Relaxed structures from a DFT study of these cases:
- HfCl4 adsorbed on a full inhibitor layer of ethanol (bound by EtOH + OH* → C2H5O* + H2O; 5.9 per nm²) on amorphous HfO2 with 6.7 OH per nm²
- the reaction [C2H5O]* + HfCl4 → Cl* + [C2H5O]HfCl3 at a full inhibitor layer of ethanol (bound by EtOH + OH* → C2H5O* + H2O; 5.9 per nm²) on amorphous HfO2 with 6.7 OH per nm²
- the reaction O-H* + HfCl4 → O-HfCl3* + HCl at a full inhibitor layer of ethanol (bound by EtOH + OH* → C2H5O* + H2O; 5.9 per nm²) on amorphous HfO2 with 6.7 OH per nm²
- HfCl4 adsorbed on a full inhibitor layer of ethanol (bound by EtOH + OH* → C2H5O* + H2O; 5.9 per nm²), less one molecule per cell, on amorphous HfO2 with 6.7 OH per nm²
- the reaction HfCl4 → HfCl3* + Cl* at a full inhibitor layer of ethanol (bound by EtOH + OH* → C2H5O* + H2O; 5.9 per nm²), less one molecule per cell, on amorphous HfO2 with 6.7 OH per nm²
- the reaction [C2H5O]* + HfCl4 → Cl* + [C2H5O]HfCl3 at a full inhibitor layer of ethanol (bound by EtOH + OH* → C2H5O* + H2O; 5.9 per nm²), less one molecule per cell, on amorphous HfO2 with 6.7 OH per nm²
- the reaction O-H* + HfCl4 → O-HfCl3* + HCl at a full inhibitor layer of ethanol (bound by EtOH + OH* → C2H5O* + H2O; 5.9 per nm²), less one molecule per cell, on amorphous HfO2 with 6.7 OH per nm²

They can include metastable forms and reference structures, such as a clean host or a free molecule. Learned potentials proposed many of the starting structures, and made any amorphous part.

A slab (C12Cl3H37Hf29O63), relaxed in r2SCAN+rVV10 with the first 49 atoms held:
144
Lattice="11.0452 0 0 -0.3012 10.8186 0 0 0 30" pbc="T T F"
H 3.936 6.808 6
O 4.147 7.473 6.655
H 0.503 1.544 7.021
H 2.618 3.776 7.005
O 1.034 0.885 7.479
O 1.971 3.436 7.627
H 6.892 8.544 7.691
O 1.544 9.102 7.87
O 9.528 8.735 8.066
Hf 3.057 7.979 8.209
H 4.377 10.627 8.22
O 2.018 6.307 8.3
O 4.565 9.685 8.312
O 6.901 8.257 8.61
Hf -0.088 9.996 8.559
O 10.165 4.413 8.75
Hf 2.333 1.742 8.914
O 4.261 1.958 8.916
Hf 1.026 4.792 8.981
H 6.879 6.044 8.958
O 9.872 0.572 9.287
O 6.962 5.309 9.578
O 7.571 2.533 9.751
Hf 8.725 8.243 9.782
O 1.72 0.124 9.932
Hf 5.617 9.168 10.042
O 1.548 3.061 10.13
Hf 8.717 4.309 10.109
O 3.958 7.954 10.117
Hf 5.618 2.347 10.356
O 9.403 6.454 10.389
O 10.53 9.066 10.431
O 5.564 0.263 10.567
Hf 8.797 1.012 10.78
O 7.66 9.826 10.836
O 0.983 5.385 10.872
O 5.046 4.194 10.951
O 6.887 7.56 10.973
O 9.74 2.813 11.216
Hf 6.206 5.764 11.69
O 1.466 8.172 11.661
Hf 0.733 10.249 11.7
Hf -0.152 6.857 11.828
Hf 0.517 3.438 11.92
O 7.726 4.499 11.956
O 4.279 2.079 12.061
O 6.846 1.814 12.203
Hf 3.387 7.977 12.179
O 5.192 9.052 12.168
O 9.988 0.183 12.257
O 4.18 6.126 12.347
O 1.013 1.504 12.361
Hf 5.158 0.284 12.634
O 10.277 5.046 12.591
O 2.801 10.195 12.564
Hf 4.023 3.964 12.792
O 9.415 8.113 12.784
Hf 7.375 8.689 12.751
O 2.053 4.061 13.147
O 6.753 6.883 13.46
O 6.681 10.44 13.499
Hf 7.451 3.149 13.6
O 5.78 4.297 13.631
O 0.469 9.93 13.731
O 0.386 6.882 13.905
Hf 10.803 1.083 13.999
O -0.062 3.173 14.207
O 3.017 8.126 14.243
O 8.859 1.759 14.254
O 4.495 0.089 14.553
Hf 10.223 5.157 14.572
O 3.817 2.832 14.738
Hf 10.166 8.605 14.726
O 8.266 4.728 14.829
Hf 2.267 10.101 14.77
O 7.951 8.735 14.851
H 5.609 5.102 14.987
Hf 7.941 0.151 15.146
O 1.565 1.263 15.104
O 6.534 1.811 15.142
Hf 1.842 3.398 15.113
O 3.202 5.249 15.173
Hf 7.477 6.674 15.383
Hf 1.907 6.823 15.353
O 9.648 10.52 15.38
O 9.511 6.844 15.613
O 0.732 5.056 15.816
Hf 4.721 1.6 15.891
O 5.744 5.57 15.871
O 1 8.654 15.855
O 3.467 0.03 16.689
Hf 4.132 5 17.03
O 2.559 3.526 17.139
H 7.738 3.798 17.149
O 7.143 10.632 17.074
O 2.806 6.673 17.245
O 7.173 7.322 17.265
O 5.11 3.071 17.361
H 8.808 8.519 17.597
Cl 9.657 1.952 17.796
C 2.755 0.151 17.922
H 1.66 10.221 17.94
H 2.254 1.12 17.956
H 0.971 2.595 18.047
H 2.282 8.484 18.02
C 7.261 3.958 18.115
H 6.878 4.973 18.147
C 8.059 7.889 18.144
C 1.613 3.458 18.225
H 0.979 4.349 18.181
H 6.553 1.935 18.285
C 6.16 2.956 18.338
H 9.374 6.203 18.293
C 2.559 7.5 18.39
Hf 8.411 10.74 18.484
H 0.536 6.852 18.639
O 4.705 5.514 18.809
H 8.016 3.848 18.895
H 7.501 8.55 18.862
C 8.832 6.871 18.966
H 3.489 7.582 18.951
H 3.95 9.866 19.014
H 4.444 0.796 19.112
C 3.404 10.807 19.089
C 1.446 6.937 19.234
Cl 10.48 9.82 19.248
H 5.708 3.077 19.328
H 2.896 2.424 19.623
C 2.289 3.327 19.569
H 1.705 5.954 19.63
H 8.141 6.277 19.558
H 9.54 7.359 19.633
H 5.535 7.165 19.69
H 2.935 4.18 19.774
C 5.307 6.115 19.922
H 3.162 0.006 20.037
H 6.266 5.616 20.11
H 1.236 7.605 20.072
Cl 7.473 0.305 20.425
H 1.526 3.275 20.35
H 3.493 6.516 21.044
C 4.458 6.025 21.176
H 4.281 4.984 21.452
H 4.977 6.51 22.005

A slab (C12H38Hf28O63), relaxed in r2SCAN+rVV10 with the first 49 atoms held:
141
Lattice="11.0452 0 0 -0.3012 10.8186 0 0 0 30" pbc="T T F"
H 3.936 6.808 6
O 4.147 7.473 6.655
H 0.503 1.544 7.021
H 2.618 3.776 7.005
O 1.034 0.885 7.479
O 1.971 3.436 7.627
H 6.892 8.544 7.691
O 1.544 9.102 7.87
O 9.528 8.735 8.066
Hf 3.057 7.979 8.209
H 4.377 10.627 8.22
O 2.018 6.307 8.3
O 4.565 9.685 8.312
O 6.901 8.257 8.61
Hf -0.088 9.996 8.559
O 10.165 4.413 8.75
Hf 2.333 1.742 8.914
O 4.261 1.958 8.916
Hf 1.026 4.792 8.981
H 6.879 6.044 8.958
O 9.872 0.572 9.287
O 6.962 5.309 9.578
O 7.571 2.533 9.751
Hf 8.725 8.243 9.782
O 1.72 0.124 9.932
Hf 5.617 9.168 10.042
O 1.548 3.061 10.13
Hf 8.717 4.309 10.109
O 3.958 7.954 10.117
Hf 5.618 2.347 10.356
O 9.403 6.454 10.389
O 10.53 9.066 10.431
O 5.564 0.263 10.567
Hf 8.797 1.012 10.78
O 7.66 9.826 10.836
O 0.983 5.385 10.872
O 5.046 4.194 10.951
O 6.887 7.56 10.973
O 9.74 2.813 11.216
Hf 6.206 5.764 11.69
O 1.466 8.172 11.661
Hf 0.733 10.249 11.7
Hf -0.152 6.857 11.828
Hf 0.517 3.438 11.92
O 7.726 4.499 11.956
O 4.279 2.079 12.061
O 6.846 1.814 12.203
Hf 3.387 7.977 12.179
O 5.192 9.052 12.168
O 9.965 0.182 12.264
O 4.177 6.122 12.35
O 1 1.493 12.356
O 2.784 10.183 12.546
Hf 5.159 0.3 12.628
O 10.282 5.042 12.59
Hf 7.379 8.686 12.75
Hf 4.039 3.959 12.822
O 9.407 8.103 12.803
O 2.068 4.015 13.158
O 6.753 6.886 13.468
O 6.709 10.464 13.475
Hf 7.471 3.156 13.589
O 5.802 4.322 13.619
O 0.441 9.915 13.73
O 0.395 6.872 13.916
Hf 10.782 1.071 13.996
O -0.061 3.16 14.207
O 3.012 8.107 14.248
O 8.854 1.753 14.289
O 4.463 0.062 14.521
Hf 10.24 5.157 14.572
Hf 10.151 8.614 14.746
O 3.86 2.802 14.845
O 8.292 4.713 14.835
Hf 2.251 10.076 14.751
O 7.917 8.756 14.865
O 6.526 1.889 15.014
H 5.696 4.998 14.98
Hf 7.882 0.159 15.133
O 1.545 1.233 15.099
Hf 1.866 3.338 15.118
O 3.233 5.236 15.162
Hf 7.466 6.67 15.389
Hf 1.919 6.793 15.372
O 9.604 10.529 15.393
O 9.5 6.847 15.622
O 0.755 5.033 15.808
Hf 4.83 1.452 15.939
O 5.814 5.446 15.888
O 0.991 8.638 15.853
O 6.471 0.023 16.689
O 3.111 10.736 16.68
H 7.833 3.196 17.029
Hf 4.179 4.857 16.981
H 5.932 9.97 17.026
O 2.548 3.442 17.155
O 7.039 7.432 17.184
O 2.792 6.526 17.289
O 5.159 2.929 17.43
H 8.397 8.976 17.442
H 0.346 1.976 17.562
H 10.847 3.665 17.659
H 1.966 0.718 17.913
H 1.809 9.786 17.947
C 2.387 10.714 17.904
C 7.476 3.522 18.008
H 7.307 4.6 17.965
H 0.445 7.811 17.997
C 7.766 8.283 18.027
C 0.383 2.891 18.162
C 6.212 2.787 18.402
C 1.815 3.345 18.378
H 9.311 6.854 18.41
H 6.426 1.719 18.51
H 0.431 6.109 18.474
C 2.376 7.017 18.566
H 7.07 8.914 18.604
H 8.255 3.325 18.75
C 0.873 7.084 18.688
H 2.831 8 18.728
O 4.801 5.37 18.754
H 1.816 4.32 18.878
H 2.347 2.645 19.033
C 8.644 7.498 18.982
C 3.63 0.003 19.086
H 4.171 0.954 19.071
H 10.957 2.677 19.124
H 4.064 10.012 19.07
H 2.772 6.343 19.325
H 5.9 6.991 19.301
H 5.832 3.16 19.355
H 8.041 6.872 19.639
H 9.248 8.169 19.596
H 0.598 7.368 19.706
C 5.276 6.22 19.762
H 2.778 10.765 20.028
H 4.438 6.735 20.252
H 6.936 4.977 20.389
C 6.056 5.459 20.819
H 5.431 4.69 21.278
H 6.39 6.143 21.603

A slab (C12Cl4H38Hf29O63), relaxed in r2SCAN+rVV10 with the first 49 atoms held:
146
Lattice="11.0452 0 0 -0.3012 10.8186 0 0 0 30" pbc="T T F"
H 3.936 6.808 6
O 4.147 7.473 6.655
H 0.503 1.544 7.021
H 2.618 3.776 7.005
O 1.034 0.885 7.479
O 1.971 3.436 7.627
H 6.892 8.544 7.691
O 1.544 9.102 7.87
O 9.528 8.735 8.066
Hf 3.057 7.979 8.209
H 4.377 10.627 8.22
O 2.018 6.307 8.3
O 4.565 9.685 8.312
O 6.901 8.257 8.61
Hf -0.088 9.996 8.559
O 10.165 4.413 8.75
Hf 2.333 1.742 8.914
O 4.261 1.958 8.916
Hf 1.026 4.792 8.981
H 6.879 6.044 8.958
O 9.872 0.572 9.287
O 6.962 5.309 9.578
O 7.571 2.533 9.751
Hf 8.725 8.243 9.782
O 1.72 0.124 9.932
Hf 5.617 9.168 10.042
O 1.548 3.061 10.13
Hf 8.717 4.309 10.109
O 3.958 7.954 10.117
Hf 5.618 2.347 10.356
O 9.403 6.454 10.389
O 10.53 9.066 10.431
O 5.564 0.263 10.567
Hf 8.797 1.012 10.78
O 7.66 9.826 10.836
O 0.983 5.385 10.872
O 5.046 4.194 10.951
O 6.887 7.56 10.973
O 9.74 2.813 11.216
Hf 6.206 5.764 11.69
O 1.466 8.172 11.661
Hf 0.733 10.249 11.7
Hf -0.152 6.857 11.828
Hf 0.517 3.438 11.92
O 7.726 4.499 11.956
O 4.279 2.079 12.061
O 6.846 1.814 12.203
Hf 3.387 7.977 12.179
O 5.192 9.052 12.168
O 9.959 0.184 12.242
O 1.037 1.484 12.366
O 4.167 6.123 12.359
O 2.794 10.157 12.5
Hf 5.261 0.322 12.645
O 10.285 5.059 12.588
Hf 3.993 3.935 12.818
O 9.382 8.093 12.795
Hf 7.371 8.719 12.78
O 2.031 4.046 13.22
O 6.75 6.925 13.501
Hf 7.438 3.161 13.621
O 5.754 4.3 13.625
O 6.687 10.459 13.591
O 0.414 9.858 13.663
Hf 10.734 1.09 13.917
O 0.384 6.937 13.965
O -0.055 3.135 14.141
O 8.812 1.7 14.29
O 3.008 8.094 14.26
O 4.39 0.191 14.491
Hf 2.311 10.065 14.547
Hf 10.191 5.116 14.558
O 3.724 2.778 14.826
O 8.248 4.668 14.837
Hf 10.106 8.563 14.764
O 8.001 8.833 14.899
O 6.485 1.921 15.031
H 5.584 5.057 15.006
O 1.463 1.001 15.174
Hf 7.902 0.184 15.34
Hf 1.8 3.379 15.266
O 3.176 5.264 15.267
Hf 7.429 6.691 15.444
Hf 1.909 6.79 15.406
O 9.802 10.592 15.433
O 9.457 6.768 15.52
O 0.731 5.07 15.768
Hf 4.809 1.545 15.946
O 5.715 5.553 15.872
O 1.051 8.93 15.886
O 5.806 10.654 16.446
O 3.013 0.007 16.814
Hf 0.345 10.721 16.92
H 7.915 3.571 17.044
Cl -0.028 2.397 17.062
Hf 4.145 5.033 17.118
H 4.073 9.294 17.147
O 7.093 7.364 17.212
O 5.214 3.149 17.285
O 2.647 3.602 17.319
H 6.049 10.372 17.335
O 2.574 6.641 17.357
Cl 9.944 8.781 17.586
C 3.332 9.87 17.71
Cl 8.518 0.643 17.754
H 10.822 6.403 17.817
C 7.475 3.819 18.01
H 7.236 4.884 18.033
H 2.571 9.173 18.051
H 2.332 1.806 18.285
H 6.552 1.923 18.279
C 6.256 2.975 18.276
H 0.683 4.979 18.322
C 6.845 8.006 18.427
H 7.185 9.049 18.364
C 2.685 2.801 18.531
C 0.493 6.023 18.542
C 1.766 6.841 18.542
H 4.982 0.494 18.65
H 1.5 7.897 18.614
H 5.76 8.005 18.613
H 3.73 2.707 18.825
H 8.226 3.613 18.777
C 3.963 10.53 18.918
O 4.598 5.45 18.955
H 5.82 3.207 19.249
Cl 0.905 0.018 19.309
H 2.393 6.597 19.397
H 8.646 7.355 19.399
H 0.83 3.303 19.541
H 0.033 6.105 19.53
H 4.51 9.784 19.501
H 3.505 0.158 19.558
C 7.572 7.334 19.576
C 1.904 3.335 19.706
H 7.255 6.298 19.68
H 2.207 4.351 19.963
C 4.625 5.857 20.3
H 5.115 6.834 20.37
H 7.368 7.86 20.512
H 2.127 2.69 20.56
H 3.601 5.99 20.668
H 6.359 4.694 20.887
H 4.804 3.895 21.183
C 5.326 4.855 21.196
H 5.331 5.224 22.223

A slab (C12Cl4H38Hf29O63), relaxed in r2SCAN+rVV10 with the first 49 atoms held:
146
Lattice="11.0452 0 0 -0.3012 10.8186 0 0 0 30" pbc="T T F"
H 3.936 6.808 6
O 4.147 7.473 6.655
H 0.503 1.544 7.021
H 2.618 3.776 7.005
O 1.034 0.885 7.479
O 1.971 3.436 7.627
H 6.892 8.544 7.691
O 1.544 9.102 7.87
O 9.528 8.735 8.066
Hf 3.057 7.979 8.209
H 4.377 10.627 8.22
O 2.018 6.307 8.3
O 4.565 9.685 8.312
O 6.901 8.257 8.61
Hf -0.088 9.996 8.559
O 10.165 4.413 8.75
Hf 2.333 1.742 8.914
O 4.261 1.958 8.916
Hf 1.026 4.792 8.981
H 6.879 6.044 8.958
O 9.872 0.572 9.287
O 6.962 5.309 9.578
O 7.571 2.533 9.751
Hf 8.725 8.243 9.782
O 1.72 0.124 9.932
Hf 5.617 9.168 10.042
O 1.548 3.061 10.13
Hf 8.717 4.309 10.109
O 3.958 7.954 10.117
Hf 5.618 2.347 10.356
O 9.403 6.454 10.389
O 10.53 9.066 10.431
O 5.564 0.263 10.567
Hf 8.797 1.012 10.78
O 7.66 9.826 10.836
O 0.983 5.385 10.872
O 5.046 4.194 10.951
O 6.887 7.56 10.973
O 9.74 2.813 11.216
Hf 6.206 5.764 11.69
O 1.466 8.172 11.661
Hf 0.733 10.249 11.7
Hf -0.152 6.857 11.828
Hf 0.517 3.438 11.92
O 7.726 4.499 11.956
O 4.279 2.079 12.061
O 6.846 1.814 12.203
Hf 3.387 7.977 12.179
O 5.192 9.052 12.168
O 9.992 0.192 12.222
O 1.065 1.496 12.39
O 4.165 6.125 12.367
O 2.788 10.156 12.514
Hf 5.248 0.321 12.633
O 10.291 5.061 12.599
Hf 3.982 3.928 12.814
O 9.376 8.096 12.778
Hf 7.36 8.7 12.772
O 2.025 4.078 13.223
O 6.736 6.903 13.486
Hf 7.43 3.155 13.623
O 5.738 4.285 13.63
O 6.708 10.463 13.554
O 0.424 9.865 13.674
Hf 10.756 1.095 13.908
O 0.381 6.956 13.98
O -0.027 3.138 14.162
O 8.841 1.72 14.253
O 2.983 8.117 14.283
O 4.404 0.216 14.452
Hf 10.183 5.103 14.57
Hf 2.301 10.104 14.611
Hf 10.09 8.534 14.736
O 3.688 2.771 14.837
O 8.241 4.65 14.838
O 7.961 8.792 14.881
O 6.529 1.897 15.036
H 5.569 5.025 14.997
Hf 7.885 0.2 15.276
O 1.39 0.949 15.307
Hf 1.8 3.431 15.298
O 3.142 5.263 15.302
O 9.708 10.555 15.346
Hf 7.399 6.683 15.433
Hf 1.912 6.816 15.435
O 9.418 6.75 15.478
O 0.706 5.118 15.817
O 5.696 5.537 15.856
Hf 4.801 1.532 15.956
O 1.03 9.03 15.955
O 5.934 10.761 16.507
O 3.439 0.094 16.789
Hf -0.007 10.751 16.947
H 7.96 3.582 17.004
Cl -0.06 2.505 17.074
Hf 4.16 5.028 17.14
O 7.012 7.362 17.198
H 5.936 10.091 17.195
O 5.255 3.156 17.275
O 2.661 3.604 17.345
H 4.216 9.207 17.276
O 2.672 6.706 17.354
Cl 9.896 8.594 17.537
C 3.525 9.925 17.744
Cl 8.808 0.538 17.765
C 7.528 3.802 17.98
H 7.279 4.864 18.029
H 2.637 9.367 18.01
H 2.297 1.728 18.104
H 6.614 1.889 18.187
C 6.316 2.942 18.235
H 0.221 5.975 18.244
H 1.456 8.12 18.223
C 6.802 7.995 18.426
H 7.197 9.022 18.381
C 2.701 2.671 18.455
C 1.967 7.205 18.515
H 5.719 8.045 18.619
H 3.75 2.497 18.698
H 8.286 3.588 18.738
H 5.309 0.282 18.853
O 4.59 5.419 18.982
C 0.927 6.247 19.031
C 4.11 10.499 19.021
H 5.901 3.13 19.229
H 2.71 7.452 19.276
Cl 0.656 10.703 19.253
H 1.369 5.341 19.423
H 8.557 7.194 19.378
H 3.67 0.293 19.533
H 0.927 3.282 19.539
C 7.486 7.267 19.567
C 1.984 3.091 19.712
H 7.079 6.263 19.679
H 4.386 9.683 19.694
H 0.368 6.744 19.827
H 2.454 3.961 20.171
C 4.488 5.813 20.327
H 2.061 2.261 20.418
H 4.945 6.803 20.448
H 7.336 7.812 20.503
H 3.43 5.91 20.601
H 6.216 4.706 21.017
H 4.68 3.837 21.178
C 5.157 4.817 21.255
H 5.072 5.157 22.29

A slab (C12H38Hf28O63), relaxed in r2SCAN+rVV10 with the first 49 atoms held:
141
Lattice="11.0452 0 0 -0.3012 10.8186 0 0 0 30" pbc="T T F"
H 3.936 6.808 6
O 4.147 7.473 6.655
H 0.503 1.544 7.021
H 2.618 3.776 7.005
O 1.034 0.885 7.479
O 1.971 3.436 7.627
H 6.892 8.544 7.691
O 1.544 9.102 7.87
O 9.528 8.735 8.066
Hf 3.057 7.979 8.209
H 4.377 10.627 8.22
O 2.018 6.307 8.3
O 4.565 9.685 8.312
O 6.901 8.257 8.61
Hf -0.088 9.996 8.559
O 10.165 4.413 8.75
Hf 2.333 1.742 8.914
O 4.261 1.958 8.916
Hf 1.026 4.792 8.981
H 6.879 6.044 8.958
O 9.872 0.572 9.287
O 6.962 5.309 9.578
O 7.571 2.533 9.751
Hf 8.725 8.243 9.782
O 1.72 0.124 9.932
Hf 5.617 9.168 10.042
O 1.548 3.061 10.13
Hf 8.717 4.309 10.109
O 3.958 7.954 10.117
Hf 5.618 2.347 10.356
O 9.403 6.454 10.389
O 10.53 9.066 10.431
O 5.564 0.263 10.567
Hf 8.797 1.012 10.78
O 7.66 9.826 10.836
O 0.983 5.385 10.872
O 5.046 4.194 10.951
O 6.887 7.56 10.973
O 9.74 2.813 11.216
Hf 6.206 5.764 11.69
O 1.466 8.172 11.661
Hf 0.733 10.249 11.7
Hf -0.152 6.857 11.828
Hf 0.517 3.438 11.92
O 7.726 4.499 11.956
O 4.279 2.079 12.061
O 6.846 1.814 12.203
Hf 3.387 7.977 12.179
O 5.192 9.052 12.168
O 9.968 0.18 12.261
O 0.997 1.492 12.354
O 4.177 6.12 12.359
Hf 5.157 0.298 12.639
O 10.28 5.041 12.589
O 2.786 10.191 12.551
Hf 7.379 8.677 12.749
Hf 4.046 3.959 12.822
O 9.406 8.102 12.802
O 2.077 3.994 13.148
O 6.758 6.875 13.467
O 6.715 10.457 13.468
Hf 7.473 3.147 13.59
O 5.801 4.309 13.64
O 0.446 9.914 13.731
O 0.398 6.872 13.899
Hf 10.777 1.07 13.993
O -0.06 3.16 14.204
O 3.022 8.118 14.239
O 8.854 1.748 14.291
O 4.46 0.068 14.538
Hf 10.241 5.15 14.571
Hf 10.157 8.612 14.745
Hf 2.246 10.105 14.761
O 3.858 2.784 14.894
O 8.293 4.702 14.852
O 7.913 8.744 14.87
O 6.524 1.853 14.987
H 5.702 4.997 15.011
Hf 7.88 0.141 15.132
O 1.536 1.23 15.096
Hf 1.873 3.341 15.113
O 3.209 5.194 15.14
Hf 1.935 6.803 15.334
Hf 7.476 6.66 15.398
O 9.603 10.522 15.385
O 9.509 6.841 15.598
O 0.764 5.042 15.8
O 5.809 5.462 15.912
O 0.997 8.627 15.859
Hf 4.86 1.453 15.972
O 6.14 10.75 16.652
O 3.076 10.807 16.701
H 8.057 2.598 16.934
H 5.888 9.86 16.927
Hf 4.149 4.851 16.971
O 2.515 3.465 17.194
O 2.987 6.669 17.156
O 7.135 7.39 17.225
O 5.321 2.986 17.368
H 8.413 9.004 17.444
H 3.073 8.625 17.715
H 1.99 1.017 17.829
H 0.663 2.838 17.847
C 2.608 0.116 17.895
C 7.697 2.46 17.958
H 0.977 4.562 18.038
C 7.925 8.213 18.041
H 1.623 10.083 17.964
C 1.43 3.573 18.138
H 6.707 4.34 18.072
H 9.659 6.936 18.083
H 7.538 1.401 18.158
C 6.453 3.286 18.21
C 3.035 7.647 18.194
H 0.914 7.716 18.527
H 8.478 2.82 18.634
H 3.965 7.508 18.748
O 4.507 5.226 18.842
C 8.989 7.428 18.79
H 7.278 8.735 18.764
C 3.53 0.178 19.099
H 4.164 1.07 19.059
C 1.828 7.534 19.096
H 3.879 10.12 19.135
H 6.128 3.169 19.25
H 8.525 6.665 19.416
H 9.58 8.09 19.431
H 1.769 6.536 19.539
C 1.863 3.33 19.564
H 2.314 2.349 19.691
H 2.581 4.083 19.879
H 6.059 7.103 19.877
H 1.882 8.266 19.906
H 2.959 0.217 20.03
H 0.988 3.395 20.216
C 4.642 5.513 20.197
H 6.796 5.545 20.253
H 3.808 6.144 20.537
C 5.959 6.205 20.49
H 4.582 4.577 20.773
H 6.021 6.483 21.545

A slab (C12Cl4H38Hf29O63), relaxed in r2SCAN+rVV10 with the first 49 atoms held:
146
Lattice="11.0452 0 0 -0.3012 10.8186 0 0 0 30" pbc="T T F"
H 3.936 6.808 6
O 4.147 7.473 6.655
H 0.503 1.544 7.021
H 2.618 3.776 7.005
O 1.034 0.885 7.479
O 1.971 3.436 7.627
H 6.892 8.544 7.691
O 1.544 9.102 7.87
O 9.528 8.735 8.066
Hf 3.057 7.979 8.209
H 4.377 10.627 8.22
O 2.018 6.307 8.3
O 4.565 9.685 8.312
O 6.901 8.257 8.61
Hf -0.088 9.996 8.559
O 10.165 4.413 8.75
Hf 2.333 1.742 8.914
O 4.261 1.958 8.916
Hf 1.026 4.792 8.981
H 6.879 6.044 8.958
O 9.872 0.572 9.287
O 6.962 5.309 9.578
O 7.571 2.533 9.751
Hf 8.725 8.243 9.782
O 1.72 0.124 9.932
Hf 5.617 9.168 10.042
O 1.548 3.061 10.13
Hf 8.717 4.309 10.109
O 3.958 7.954 10.117
Hf 5.618 2.347 10.356
O 9.403 6.454 10.389
O 10.53 9.066 10.431
O 5.564 0.263 10.567
Hf 8.797 1.012 10.78
O 7.66 9.826 10.836
O 0.983 5.385 10.872
O 5.046 4.194 10.951
O 6.887 7.56 10.973
O 9.74 2.813 11.216
Hf 6.206 5.764 11.69
O 1.466 8.172 11.661
Hf 0.733 10.249 11.7
Hf -0.152 6.857 11.828
Hf 0.517 3.438 11.92
O 7.726 4.499 11.956
O 4.279 2.079 12.061
O 6.846 1.814 12.203
Hf 3.387 7.977 12.179
O 5.192 9.052 12.168
O 9.959 0.188 12.262
O 0.996 1.496 12.348
O 4.174 6.125 12.354
O 10.263 5.039 12.554
O 2.793 10.2 12.564
Hf 5.165 0.301 12.656
Hf 4.031 3.951 12.805
O 9.397 8.125 12.785
Hf 7.373 8.683 12.769
O 2.065 4.038 13.181
O 6.784 6.847 13.479
O 6.698 10.454 13.524
Hf 7.456 3.136 13.589
O 5.786 4.308 13.603
O 0.439 9.925 13.73
O 0.397 6.871 13.874
Hf 10.755 1.075 13.986
O -0.086 3.16 14.176
O 2.999 8.126 14.241
O 8.823 1.742 14.336
Hf 10.225 5.15 14.519
O 4.458 0.066 14.576
Hf 10.126 8.625 14.735
O 8.269 4.72 14.8
Hf 2.243 10.094 14.76
O 3.826 2.811 14.872
O 7.917 8.733 14.89
O 6.45 1.901 14.956
H 5.719 4.832 14.996
O 1.512 1.258 15.076
Hf 1.86 3.327 15.123
Hf 7.874 0.15 15.201
O 3.28 5.28 15.206
Hf 1.892 6.815 15.335
Hf 7.448 6.609 15.396
O 9.594 10.532 15.373
O 9.479 6.839 15.507
O 0.765 5.054 15.723
O 0.962 8.606 15.84
O 5.852 5.246 15.919
Hf 4.824 1.469 15.985
Cl 5.555 8.044 16.626
O 3.248 0.012 16.723
O 6.539 0.296 16.812
Hf 4.132 4.969 16.972
H 9.645 5.355 17.142
O 2.433 3.583 17.239
H 7.821 3.568 17.29
O 2.72 6.541 17.309
H 1.061 10.35 17.397
O 5.017 3.046 17.486
H 6.23 10.425 17.489
H 1.817 1.209 17.618
H 0.448 3.102 17.553
O 7.813 6.209 17.561
C 2.188 0.185 17.693
H 2.405 8.507 17.747
C 8.894 5.324 17.93
C 1.23 3.72 18.025
H 0.886 4.751 17.964
C 8.375 3.93 18.159
H 4.599 1.157 18.263
H 0.302 7.289 18.251
C 2.44 7.562 18.282
Cl 8.295 9.18 18.331
H 9.204 3.246 18.364
C 4.768 2.198 18.609
O 5.132 5.901 18.74
H 9.368 5.721 18.829
Hf 6.701 7.378 18.839
H 7.712 3.922 19.021
C 1.12 7.311 18.976
H 3.273 7.625 18.982
H 6.808 1.778 19.144
H 3.818 2.477 19.07
C 2.261 10.682 19.133
H 2.889 9.801 19.209
C 1.357 3.295 19.471
H 4.061 4.331 19.519
H 1.123 6.369 19.53
H 3.088 0.666 19.646
C 5.89 2.131 19.614
H 1.655 2.254 19.581
H 0.91 8.113 19.684
H 1.339 10.495 19.692
C 4.288 5.373 19.784
H 3.342 5.919 19.783
H 0.379 3.413 19.945
H 2.057 3.924 20.022
Cl 5.299 8.941 20.049
H 6.075 3.104 20.067
H 5.619 1.425 20.401
Cl 7.874 6.586 20.738
C 4.849 5.388 21.187
H 5.785 4.84 21.265
H 5.015 6.407 21.532
H 4.114 4.918 21.845
